Relaxed structures from a DFT study of B on Si's site at the 30° Shockley partial in Si (Fd-3m)

They can include metastable forms and reference structures, such as a clean host or a free molecule. Learned potentials proposed many of the starting structures, and made any amorphous part.

The defect in the dipole's cell (BSi575, charge -1), relaxed in r2SCAN:
576
Lattice="20.5541 -18.8822 0.9265 19.5229 18.8822 -0.7957 0 0 15.3992" pbc="T T T"
Si 11.992 9.031 -0.319
Si 16.502 5.888 -0.151
Si 25.39 6.666 -0.174
Si 25.367 9.013 -0.184
Si 14.232 9.814 -0.202
Si 27.58 9.797 -0.249
Si 14.256 12.183 -0.179
Si 16.555 3.531 -0.085
Si 23.255 3.529 -0.06
Si 23.181 5.881 -0.125
Si 18.729 6.666 -0.123
Si 18.708 9.023 -0.138
Si 20.933 9.804 -0.134
Si 20.94 12.162 -0.105
Si 23.16 12.946 -0.131
Si 16.499 12.956 -0.115
Si 23.193 15.303 -0.065
Si 21.04 2.743 -0.041
Si 16.554 15.317 -0.04
Si 18.798 16.107 -0.016
Si 12.38 -0.414 0.141
Si 18.922 -0.396 0.082
Si 14.553 0.387 0.068
Si 21.128 0.388 0.063
Si 12.422 -2.783 0.267
Si 25.762 -2.739 0.252
Si 28.088 -6.655 0.403
Si 10.289 -6.043 0.438
Si 10.284 -3.734 0.437
Si 30.326 -3.436 0.445
Si 30.323 -5.828 0.503
Si 8.053 -6.748 0.562
Si 5.878 -2.778 0.672
Si 32.591 -2.694 0.832
Si 5.951 -0.396 0.849
Si 3.786 0.407 0.941
Si 39.545 -0.406 1.068
Si 37.354 0.4 1.122
Si 4.06 2.763 1.163
Si 6.33 3.529 1.243
Si 32.8 -0.345 1.284
Si 6.375 5.895 1.319
Si 33.026 3.605 1.471
Si 33.124 5.939 1.496
Si 8.625 6.649 1.517
Si 10.875 9.845 1.578
Si 9.185 -0.628 1.717
Si 10.95 2.693 1.68
Si 13.137 5.88 1.68
Si 26.519 5.891 1.732
Si 28.733 6.664 1.66
Si 15.357 9.032 1.736
Si 28.7 9.01 1.65
Si 13.175 3.516 1.761
Si 26.606 3.542 1.823
Si 19.848 5.88 1.811
Si 15.368 6.669 1.758
Si 22.067 6.661 1.801
Si 22.041 9.014 1.787
Si 17.59 9.81 1.783
Si 24.258 9.794 1.751
Si 24.256 12.143 1.776
Si 17.605 12.171 1.813
Si 19.836 12.953 1.829
Si 24.494 0.398 1.943
Si 17.687 2.744 1.863
Si 24.396 2.751 1.867
Si 30.774 2.981 1.873
Si 19.906 3.525 1.868
Si 19.885 15.311 1.902
Si 22.111 16.106 1.884
Si 15.6 -0.402 2.042
Si 22.287 -0.394 1.978
Si 28.838 -0.36 1.952
Si 11.246 0.365 2.037
Si 17.806 0.39 2.004
Si 17.954 -16.113 2.098
Si 20.181 -15.319 2.078
Si 20.184 -3.533 2.113
Si 15.726 -2.757 2.129
Si 22.402 -2.747 2.118
Si 20.236 -12.962 2.151
Si 15.811 -12.162 2.207
Si 22.466 -12.178 2.167
Si 15.817 -9.814 2.232
Si 22.486 -9.817 2.197
Si 18.033 -9.028 2.194
Si 24.718 -9.036 2.244
Si 18.016 -6.675 2.18
Si 24.711 -6.673 2.222
Si 13.569 -5.913 2.244
Si 20.233 -5.888 2.17
Si 13.528 -3.558 2.193
Si 26.908 -3.517 2.218
Si 26.941 -5.882 2.3
Si 9.17 -2.888 2.328
Si 29.128 -2.688 2.299
Si 30.879 0.664 2.269
Si 29.2 -9.849 2.402
Si 11.385 -9.077 2.354
Si 11.375 -6.738 2.373
Si 31.449 -6.653 2.463
Si 6.946 -5.965 2.501
Si 6.962 -3.625 2.546
Si 33.696 -5.893 2.661
Si 33.736 -3.525 2.738
Si 7.255 0.363 2.697
Si 36.007 -2.766 2.818
Si 2.713 -0.407 2.86
Si 0.522 0.399 2.913
Si 36.278 -0.411 3.039
Si 34.116 0.4 3.13
Si 7.475 2.705 3.151
Si 34.183 2.782 3.311
Si 31.968 6.663 3.426
Si 9.747 3.433 3.536
B 29.788 3.713 3.546
Si 29.789 5.738 3.542
Si 9.752 5.825 3.477
Si 11.992 9.032 3.532
Si 11.988 6.65 3.577
Si 14.23 9.818 3.649
Si 27.589 9.797 3.585
Si 14.32 2.735 3.728
Si 27.904 2.886 3.692
Si 16.497 5.884 3.699
Si 23.194 5.881 3.722
Si 18.724 6.665 3.727
Si 25.408 6.665 3.67
Si 18.707 9.023 3.71
Si 25.374 9.015 3.664
Si 20.932 9.806 3.715
Si 14.25 12.189 3.673
Si 20.945 12.164 3.743
Si 23.169 12.948 3.716
Si 16.493 12.958 3.74
Si 27.738 0.492 3.838
Si 21.04 2.743 3.8
Si 16.548 3.525 3.766
Si 23.251 3.526 3.774
Si 16.542 15.319 3.818
Si 23.214 15.306 3.78
Si 18.784 16.108 3.84
Si 18.962 -0.396 3.919
Si 25.571 -0.355 3.911
Si 14.441 0.385 3.949
Si 21.167 0.389 3.898
Si 21.268 -16.115 3.997
Si 16.871 -15.312 4.044
Si 23.512 -15.322 4.022
Si 19.057 -2.752 4.027
Si 12.227 -0.431 4.047
Si 16.915 -12.956 4.111
Si 23.573 -12.962 4.095
Si 19.134 -12.17 4.085
Si 19.146 -9.813 4.114
Si 21.37 -9.027 4.118
Si 21.357 -6.669 4.103
Si 16.896 -5.901 4.105
Si 23.583 -5.883 4.131
Si 16.848 -3.546 4.052
Si 23.543 -3.522 4.064
Si 12.415 -2.778 4.123
Si 25.765 -2.713 4.103
Si 25.816 -12.186 4.161
Si 12.487 -9.879 4.245
Si 25.843 -9.818 4.182
Si 14.693 -9.053 4.165
Si 14.685 -6.699 4.156
Si 28.083 -9.036 4.299
Si 28.093 -6.655 4.251
Si 10.245 -5.921 4.293
Si 30.33 -5.831 4.349
Si 10.225 -3.56 4.3
Si 30.342 -3.442 4.286
Si 8.048 -6.738 4.407
Si 5.919 -2.796 4.514
Si 6.13 -0.433 4.636
Si 32.621 -2.712 4.66
Si 3.922 0.39 4.745
Si 30.926 0.659 4.711
Si 32.967 -0.376 5.026
Si 39.486 -0.405 4.958
Si 37.292 0.399 5.022
Si 4.079 2.755 5.003
Si 6.343 3.519 5.077
Si 30.802 2.973 5.154
Si 33.061 3.609 5.233
Si 6.383 5.888 5.16
Si 33.134 5.944 5.313
Si 8.63 6.647 5.363
Si 10.874 9.846 5.429
Si 10.922 2.679 5.545
Si 13.127 5.869 5.533
Si 28.728 6.665 5.453
Si 28.699 9.01 5.486
Si 13.159 3.501 5.616
Si 26.609 3.541 5.583
Si 26.518 5.89 5.594
Si 15.362 6.661 5.608
Si 22.069 6.661 5.644
Si 15.355 9.026 5.584
Si 22.041 9.014 5.635
Si 17.59 9.805 5.632
Si 24.257 9.792 5.598
Si 24.251 12.14 5.629
Si 28.998 -0.338 5.686
Si 17.691 2.745 5.708
Si 24.395 2.754 5.691
Si 19.909 3.527 5.712
Si 19.851 5.881 5.656
Si 17.609 12.166 5.659
Si 19.84 12.952 5.676
Si 19.892 15.31 5.744
Si 22.121 16.106 5.724
Si 15.635 -0.402 5.846
Si 17.832 0.392 5.823
Si 24.459 0.401 5.827
Si 20.172 -15.318 5.937
Si 22.261 -0.395 5.853
Si 17.941 -16.113 5.955
Si 20.232 -12.96 6.004
Si 15.818 -12.157 6.048
Si 22.462 -12.173 6.02
Si 22.486 -9.812 6.047
Si 18.035 -9.026 6.043
Si 18.014 -6.673 6.033
Si 20.232 -5.888 6.021
Si 13.534 -3.562 6.04
Si 20.181 -3.533 5.964
Si 15.731 -2.757 5.969
Si 22.398 -2.748 5.969
Si 11.089 0.346 5.987
Si 15.82 -9.811 6.079
Si 24.72 -9.029 6.095
Si 24.718 -6.665 6.07
Si 13.574 -5.916 6.084
Si 26.951 -5.87 6.145
Si 26.925 -3.5 6.061
Si 29.157 -2.672 6.133
Si 11.385 -9.08 6.17
Si 11.378 -6.743 6.171
Si 29.201 -9.851 6.25
Si 31.444 -6.652 6.315
Si 9.144 -2.878 6.306
Si 6.939 -5.968 6.354
Si 6.944 -3.629 6.425
Si 33.689 -5.89 6.518
Si 33.725 -3.52 6.6
Si 35.989 -2.76 6.678
Si 2.774 -0.406 6.657
Si 0.581 0.398 6.722
Si 7.09 0.391 6.652
Si 36.143 -0.396 6.934
Si 9.141 -0.625 6.961
Si 33.935 0.425 7.041
Si 7.445 2.722 7.022
Si 34.11 2.789 7.145
Si 29.865 3.538 7.305
Si 9.745 5.83 7.331
Si 32.024 6.707 7.264
Si 9.731 3.441 7.393
Si 29.823 5.895 7.376
Si 11.984 6.65 7.428
Si 11.992 9.031 7.381
Si 27.58 9.797 7.419
Si 27.672 2.781 7.541
Si 16.502 5.888 7.548
Si 25.392 6.664 7.517
Si 25.368 9.012 7.512
Si 14.232 9.813 7.497
Si 14.256 12.181 7.518
Si 27.859 0.433 7.626
Si 14.334 2.735 7.574
Si 21.04 2.743 7.645
Si 16.555 3.531 7.613
Si 23.255 3.529 7.61
Si 23.182 5.881 7.572
Si 18.729 6.666 7.575
Si 18.708 9.024 7.561
Si 20.933 9.804 7.564
Si 20.939 12.162 7.595
Si 23.16 12.946 7.568
Si 16.5 12.955 7.584
Si 23.193 15.303 7.634
Si 25.648 -0.387 7.727
Si 16.555 15.315 7.658
Si 18.799 16.107 7.684
Si 21.281 -16.115 7.84
Si 12.38 -0.414 7.84
Si 18.922 -0.396 7.779
Si 14.553 0.387 7.766
Si 21.128 0.389 7.757
Si 16.826 -15.319 7.889
Si 23.523 -15.324 7.862
Si 23.578 -12.964 7.939
Si 19.123 -12.176 7.936
Si 16.843 -3.538 7.904
Si 23.537 -3.531 7.911
Si 19.051 -2.75 7.877
Si 25.763 -2.738 7.949
Si 16.899 -12.962 7.96
Si 25.821 -12.193 8.005
Si 19.142 -9.818 7.963
Si 25.844 -9.822 8.029
Si 14.704 -9.038 8.014
Si 21.367 -9.032 7.968
Si 14.682 -6.688 8.008
Si 21.356 -6.673 7.952
Si 16.892 -5.893 7.956
Si 23.582 -5.889 7.979
Si 12.422 -2.783 7.965
Si 12.491 -9.829 8.092
Si 28.083 -9.038 8.147
Si 28.088 -6.655 8.101
Si 10.289 -6.043 8.133
Si 10.284 -3.734 8.135
Si 30.327 -3.438 8.14
Si 8.053 -6.748 8.248
Si 30.323 -5.83 8.202
Si 5.878 -2.778 8.371
Si 32.597 -2.712 8.53
Si 5.95 -0.396 8.549
Si 3.785 0.407 8.641
Si 39.544 -0.406 8.767
Si 37.352 0.398 8.819
Si 4.058 2.763 8.864
Si 6.328 3.529 8.944
Si 32.815 -0.372 8.982
Si 6.374 5.894 9.019
Si 33.104 3.606 9.133
Si 33.126 5.945 9.176
Si 8.624 6.648 9.217
Si 30.893 2.878 9.317
Si 28.706 6.708 9.303
Si 28.689 9.045 9.33
Si 10.875 9.843 9.278
Si 9.185 -0.628 9.417
Si 10.951 2.692 9.38
Si 13.137 5.879 9.38
Si 26.508 5.895 9.435
Si 15.357 9.032 9.436
Si 24.259 9.794 9.447
Si 24.36 2.747 9.548
Si 13.176 3.515 9.461
Si 26.559 3.542 9.478
Si 19.848 5.88 9.509
Si 15.369 6.668 9.458
Si 22.066 6.661 9.497
Si 22.041 9.014 9.485
Si 17.591 9.81 9.483
Si 24.256 12.143 9.474
Si 17.606 12.17 9.513
Si 19.837 12.953 9.529
Si 28.83 -0.372 9.639
Si 24.485 0.393 9.635
Si 17.689 2.744 9.56
Si 19.91 3.525 9.561
Si 19.885 15.311 9.602
Si 22.112 16.106 9.584
Si 15.6 -0.4 9.74
Si 22.28 -0.398 9.674
Si 11.246 0.365 9.736
Si 17.807 0.391 9.701
Si 17.939 -16.114 9.788
Si 20.171 -15.321 9.775
Si 20.232 -12.963 9.85
Si 20.181 -3.534 9.811
Si 15.726 -2.755 9.827
Si 22.398 -2.751 9.816
Si 15.815 -12.16 9.903
Si 22.464 -12.18 9.867
Si 15.819 -9.811 9.929
Si 22.484 -9.819 9.896
Si 18.035 -9.027 9.892
Si 24.717 -9.039 9.943
Si 18.015 -6.674 9.879
Si 24.709 -6.676 9.921
Si 13.57 -5.909 9.942
Si 20.233 -5.889 9.868
Si 13.528 -3.555 9.892
Si 26.904 -3.522 9.916
Si 11.388 -9.072 10.047
Si 26.94 -5.886 9.999
Si 9.17 -2.889 10.027
Si 29.127 -2.698 9.998
Si 30.889 0.625 9.962
Si 29.199 -9.85 10.101
Si 11.376 -6.734 10.07
Si 31.449 -6.656 10.162
Si 6.948 -5.969 10.194
Si 6.963 -3.628 10.243
Si 33.698 -5.902 10.361
Si 33.741 -3.537 10.438
Si 7.255 0.362 10.397
Si 36.01 -2.772 10.518
Si 2.712 -0.407 10.559
Si 0.52 0.398 10.612
Si 36.283 -0.417 10.739
Si 34.118 0.383 10.831
Si 7.475 2.704 10.851
Si 34.185 2.764 11.012
Si 32.025 6.711 11.125
Si 9.747 3.432 11.236
Si 29.798 3.707 11.245
Si 9.752 5.824 11.176
Si 29.786 6.016 11.243
Si 11.992 9.031 11.232
Si 11.988 6.649 11.277
Si 14.231 9.816 11.35
Si 27.585 9.802 11.284
Si 14.323 2.736 11.428
Si 27.655 2.771 11.41
Si 16.498 5.884 11.399
Si 23.186 5.881 11.421
Si 18.725 6.664 11.426
Si 25.398 6.671 11.369
Si 18.708 9.022 11.41
Si 25.37 9.02 11.363
Si 20.934 9.805 11.414
Si 14.25 12.187 11.376
Si 20.946 12.163 11.442
Si 23.17 12.947 11.415
Si 16.494 12.957 11.441
Si 27.7 0.404 11.538
Si 21.035 2.743 11.499
Si 16.552 3.525 11.466
Si 23.243 3.527 11.473
Si 16.543 15.317 11.52
Si 23.215 15.306 11.479
Si 18.784 16.107 11.541
Si 18.961 -0.395 11.618
Si 25.528 -0.396 11.611
Si 14.441 0.385 11.648
Si 21.166 0.389 11.597
Si 21.257 -16.115 11.696
Si 16.869 -15.316 11.746
Si 23.505 -15.323 11.721
Si 19.058 -2.749 11.726
Si 12.228 -0.43 11.747
Si 16.909 -12.959 11.812
Si 23.57 -12.964 11.795
Si 19.129 -12.174 11.785
Si 19.142 -9.817 11.814
Si 21.366 -9.034 11.818
Si 21.35 -6.677 11.803
Si 16.902 -5.893 11.805
Si 23.576 -5.896 11.83
Si 16.85 -3.54 11.752
Si 23.527 -3.54 11.764
Si 12.416 -2.777 11.823
Si 25.746 -2.743 11.804
Si 25.814 -12.188 11.86
Si 12.507 -9.84 11.945
Si 25.841 -9.82 11.882
Si 14.711 -9.032 11.865
Si 14.692 -6.683 11.856
Si 28.082 -9.039 11.998
Si 28.091 -6.658 11.95
Si 10.246 -5.921 11.993
Si 30.33 -5.837 12.048
Si 10.225 -3.559 12
Si 30.342 -3.448 11.987
Si 8.047 -6.734 12.107
Si 5.921 -2.801 12.213
Si 6.13 -0.436 12.336
Si 32.626 -2.73 12.359
Si 3.922 0.388 12.444
Si 30.932 0.623 12.421
Si 32.98 -0.4 12.731
Si 39.485 -0.405 12.658
Si 37.291 0.398 12.725
Si 4.077 2.754 12.7
Si 6.342 3.518 12.775
Si 6.383 5.887 12.859
Si 33.122 3.61 12.963
Si 33.132 5.948 13.031
Si 30.922 2.869 13.11
Si 8.629 6.646 13.062
Si 10.874 9.845 13.129
Si 10.923 2.679 13.245
Si 13.128 5.869 13.233
Si 28.702 6.712 13.21
Si 28.689 9.047 13.206
Si 13.161 3.5 13.315
Si 26.552 3.545 13.339
Si 26.502 5.897 13.292
Si 15.363 6.661 13.308
Si 22.067 6.66 13.347
Si 15.356 9.025 13.284
Si 22.041 9.013 13.336
Si 17.59 9.805 13.332
Si 24.257 9.793 13.3
Si 24.251 12.141 13.329
Si 28.986 -0.351 13.395
Si 17.694 2.746 13.41
Si 24.354 2.747 13.409
Si 19.914 3.526 13.418
Si 19.85 5.881 13.357
Si 17.61 12.165 13.359
Si 19.841 12.951 13.375
Si 19.893 15.31 13.444
Si 22.122 16.106 13.424
Si 15.636 -0.401 13.546
Si 17.833 0.392 13.524
Si 24.449 0.393 13.533
Si 20.164 -15.32 13.64
Si 22.253 -0.4 13.555
Si 17.93 -16.114 13.665
Si 20.228 -12.962 13.705
Si 22.46 -12.175 13.72
Si 22.484 -9.815 13.747
Si 18.035 -9.027 13.744
Si 18.013 -6.674 13.733
Si 20.23 -5.891 13.722
Si 13.535 -3.559 13.741
Si 20.177 -3.536 13.665
Si 15.732 -2.755 13.67
Si 22.393 -2.752 13.67
Si 11.09 0.346 13.687
Si 15.819 -12.158 13.752
Si 15.82 -9.809 13.781
Si 24.718 -9.033 13.795
Si 24.715 -6.669 13.771
Si 13.575 -5.912 13.786
Si 26.949 -5.876 13.846
Si 26.919 -3.507 13.763
Si 29.154 -2.684 13.834
Si 11.388 -9.075 13.876
Si 11.379 -6.738 13.873
Si 29.201 -9.852 13.95
Si 31.444 -6.653 14.017
Si 9.144 -2.879 14.007
Si 6.941 -5.973 14.059
Si 6.945 -3.633 14.127
Si 33.689 -5.89 14.221
Si 33.723 -3.52 14.308
Si 35.988 -2.759 14.379
Si 2.775 -0.406 14.356
Si 0.581 0.398 14.422
Si 7.09 0.39 14.35
Si 36.143 -0.394 14.637
Si 9.141 -0.625 14.661
Si 33.935 0.428 14.746
Si 7.445 2.722 14.72
Si 34.109 2.792 14.899
Si 9.745 5.83 15.03
Si 32.023 6.707 14.983
Si 9.731 3.441 15.091
Si 29.822 5.897 15.097
Si 11.984 6.65 15.128
Si 29.867 3.54 15.158
Si 27.856 0.43 15.339
Si 14.334 2.735 15.274
Si 27.668 2.778 15.261
Si 25.645 -0.388 15.431
Si 21.282 -16.115 15.539
Si 16.826 -15.319 15.614
Si 23.524 -15.325 15.561
Si 23.578 -12.964 15.638
Si 19.123 -12.176 15.638
Si 16.843 -3.538 15.604
Si 23.536 -3.531 15.612
Si 19.051 -2.75 15.579
Si 16.899 -12.962 15.667
Si 25.821 -12.193 15.704
Si 19.142 -9.818 15.665
Si 25.844 -9.822 15.73
Si 14.704 -9.038 15.717
Si 21.367 -9.032 15.669
Si 14.682 -6.688 15.709
Si 21.355 -6.674 15.652
Si 16.892 -5.893 15.657
Si 23.582 -5.89 15.68
Si 12.491 -9.829 15.798
Si 28.083 -9.037 15.847
